Relaxed structures: CoNiGe4

Hydrostatic pressure was applied to CoNiGe4. The atoms and the lattice relaxed at each pressure.

CoNiGe4 (R-3m), relaxed in HSE06 (our DFT code):
{"group": "R-3m", "cell": {"a": 3.957, "c": 19.531}, "sites": [["Co", "3a", 0, 0, 0], ["Ge", "6c", 0, 0, 0.1228], ["Ge", "6c", 0, 0, 0.3736], ["Ni", "3b", 0, 0, 0.5]]}

CoNiGe4 (R-3m), relaxed in LDA (CP2K):
{"group": "R-3m", "cell": {"a": 3.93, "c": 19.305}, "sites": [["Co", "3a", 0, 0, 0], ["Ge", "6c", 0, 0, 0.1233], ["Ge", "6c", 0, 0, 0.3735], ["Ni", "3b", 0, 0, 0.5]]}

CoNiGe4 (R-3m), at 2.5 GPa, relaxed in r2SCAN (our DFT code):
{"group": "R-3m", "cell": {"a": 3.954, "c": 19.402}, "sites": [["Co", "3a", 0, 0, 0], ["Ge", "6c", 0, 0, 0.1234], ["Ge", "6c", 0, 0, 0.3735], ["Ni", "3b", 0, 0, 0.5]]}

CoNiGe4 (R-3m), at 2.5 GPa, relaxed in PBEsol (our DFT code):
{"group": "R-3m", "cell": {"a": 3.948, "c": 19.364}, "sites": [["Co", "3a", 0, 0, 0], ["Ge", "6c", 0, 0, 0.1234], ["Ge", "6c", 0, 0, 0.3735], ["Ni", "3b", 0, 0, 0.5]]}

CoNiGe4 (R-3m), at 2.5 GPa, relaxed in HSE06 (our DFT code):
{"group": "R-3m", "cell": {"a": 3.935, "c": 19.398}, "sites": [["Co", "3a", 0, 0, 0], ["Ge", "6c", 0, 0, 0.1229], ["Ge", "6c", 0, 0, 0.3736], ["Ni", "3b", 0, 0, 0.5]]}

CoNiGe4 (R-3m), at 2.5 GPa, relaxed in LDA (CP2K):
{"group": "R-3m", "cell": {"a": 3.907, "c": 19.186}, "sites": [["Co", "3a", 0, 0, 0], ["Ge", "6c", 0, 0, 0.1234], ["Ge", "6c", 0, 0, 0.3735], ["Ni", "3b", 0, 0, 0.5]]}

CoNiGe4 (R-3m), at 5 GPa, relaxed in r2SCAN (our DFT code):
{"group": "R-3m", "cell": {"a": 3.932, "c": 19.293}, "sites": [["Co", "3a", 0, 0, 0], ["Ge", "6c", 0, 0, 0.1234], ["Ge", "6c", 0, 0, 0.3735], ["Ni", "3b", 0, 0, 0.5]]}

CoNiGe4 (R-3m), at 5 GPa, relaxed in PBEsol (our DFT code):
{"group": "R-3m", "cell": {"a": 3.926, "c": 19.255}, "sites": [["Co", "3a", 0, 0, 0], ["Ge", "6c", 0, 0, 0.1234], ["Ge", "6c", 0, 0, 0.3735], ["Ni", "3b", 0, 0, 0.5]]}

CoNiGe4 (R-3m), at 5 GPa, relaxed in HSE06 (our DFT code):
{"group": "R-3m", "cell": {"a": 3.915, "c": 19.279}, "sites": [["Co", "3a", 0, 0, 0], ["Ge", "6c", 0, 0, 0.123], ["Ge", "6c", 0, 0, 0.3736], ["Ni", "3b", 0, 0, 0.5]]}

CoNiGe4 (R-3m), at 5 GPa, relaxed in LDA (CP2K):
{"group": "R-3m", "cell": {"a": 3.885, "c": 19.079}, "sites": [["Co", "3a", 0, 0, 0], ["Ge", "6c", 0, 0, 0.1234], ["Ge", "6c", 0, 0, 0.3736], ["Ni", "3b", 0, 0, 0.5]]}

CoNiGe4 (R-3m), at 7.5 GPa, relaxed in r2SCAN (our DFT code):
{"group": "R-3m", "cell": {"a": 3.912, "c": 19.194}, "sites": [["Co", "3a", 0, 0, 0], ["Ge", "6c", 0, 0, 0.1234], ["Ge", "6c", 0, 0, 0.3736], ["Ni", "3b", 0, 0, 0.5]]}

CoNiGe4 (R-3m), at 7.5 GPa, relaxed in PBEsol (our DFT code):
{"group": "R-3m", "cell": {"a": 3.905, "c": 19.155}, "sites": [["Co", "3a", 0, 0, 0], ["Ge", "6c", 0, 0, 0.1235], ["Ge", "6c", 0, 0, 0.3736], ["Ni", "3b", 0, 0, 0.5]]}

CoNiGe4 (R-3m), at 7.5 GPa, relaxed in HSE06 (our DFT code):
{"group": "R-3m", "cell": {"a": 3.897, "c": 19.172}, "sites": [["Co", "3a", 0, 0, 0], ["Ge", "6c", 0, 0, 0.1231], ["Ge", "6c", 0, 0, 0.3736], ["Ni", "3b", 0, 0, 0.5]]}

CoNiGe4 (R-3m), at 7.5 GPa, relaxed in LDA (CP2K):
{"group": "R-3m", "cell": {"a": 3.866, "c": 18.982}, "sites": [["Co", "3a", 0, 0, 0], ["Ge", "6c", 0, 0, 0.1235], ["Ge", "6c", 0, 0, 0.3736], ["Ni", "3b", 0, 0, 0.5]]}
